Relaxed structures from a DFT study of gaseous SiH2(NHMe2); name: (dimethylamine)dihydridosilicon

They can include metastable forms and fragments. An ion may have rearranged or come apart. Learned potentials proposed many of the starting structures.

The neutral form of SiH2(NHMe2) (2 C, 9 H, 1 N and 1 Si atoms, singlet), relaxed in ωB97X-D3(BJ):
13
pbc="F F F"
Si -1.62 0.771 0.759
H -1.497 -0.008 2.069
H -2.538 -0.259 0.1
C 0.054 -0.083 -1.411
N -0.039 -0.239 0.051
C 1.191 0.191 0.738
H 0.924 -0.625 -1.815
H -0.869 -0.459 -1.87
H 0.146 0.989 -1.637
H -0.22 -1.213 0.271
H 1.08 0.011 1.815
H 1.316 1.271 0.575
H 2.072 -0.348 0.355

The cation of SiH2(NHMe2) (2 C, 9 H, 1 N and 1 Si atoms, charge +1, doublet), relaxed in ωB97X-D3(BJ):
13
pbc="F F F"
Si 1.354 0.078 -1.282
H 2.591 -0.441 -0.656
H 1.205 1.551 -1.286
C -1.352 -0.065 -0.603
N 0.002 -0.456 -0.093
C 0.256 0.079 1.286
H -1.514 -0.517 -1.59
H -1.392 1.029 -0.684
H -2.122 -0.412 0.099
H 0.026 -1.477 -0.035
H 0.244 1.176 1.243
H 1.235 -0.271 1.637
H -0.533 -0.274 1.964

The anion of SiH2(NHMe2) (2 C, 9 H, 1 N and 1 Si atoms, charge -1, doublet), relaxed in ωB97X-D3(BJ):
13
pbc="F F F"
Si 0.021 2.574 1.18
H 0.033 4.113 1.256
H 0.1 2.395 2.71
C -1.204 -1.084 -0.376
N -0.102 -0.376 -1.004
C 1.181 -0.972 -0.679
H -1.3 -2.099 -0.807
H -2.145 -0.543 -0.561
H -1.089 -1.19 0.725
H -0.102 0.583 -0.642
H 1.356 -1.074 0.414
H 1.26 -1.978 -1.131
H 1.993 -0.349 -1.086

The neutral form of SiH(NHMe2) (2 C, 8 H, 1 N and 1 Si atoms, doublet), relaxed in ωB97X-D3(BJ):
12
pbc="F F F"
Si 0.591 -1.737 -1.135
H 0.388 -0.963 -2.442
C -0.531 -0.492 1.216
N -0.272 -0.166 -0.197
C 0.527 1.066 -0.337
H -1.007 0.345 1.734
H 0.423 -0.724 1.693
H -1.165 -1.376 1.266
H -1.159 -0.034 -0.673
H 0.051 1.904 0.181
H 1.514 0.883 0.089
H 0.641 1.293 -1.396

The cation of SiH(NHMe2) (2 C, 8 H, 1 N and 1 Si atoms, charge +1, singlet), relaxed in ωB97X-D3(BJ):
12
pbc="F F F"
Si 1.968 -0.494 0.599
H 1.488 -1.628 -0.275
C -0.829 -0.466 0.897
N 0.273 0.371 0.332
C 0.062 0.684 -1.113
H -0.902 -1.383 0.314
H -1.769 0.085 0.845
H -0.611 -0.702 1.941
H 0.286 1.254 0.843
H -0.851 1.269 -1.23
H -0.024 -0.253 -1.662
H 0.908 1.262 -1.49

The anion of SiH(NHMe2) (2 C, 8 H, 1 N and 1 Si atoms, charge -1, triplet), relaxed in ωB97X-D3(BJ):
12
pbc="F F F"
Si 1.078 -2.701 -1.397
H -0.275 -1.974 -1.635
C -0.655 -0.1 1.2
N 0.585 0.33 0.575
C 0.333 1.212 -0.552
H -1.357 -0.56 0.487
H -1.15 0.76 1.668
H -0.438 -0.834 1.979
H 1.059 -0.502 0.219
H -0.352 0.774 -1.295
H -0.101 2.155 -0.194
H 1.274 1.44 -1.057
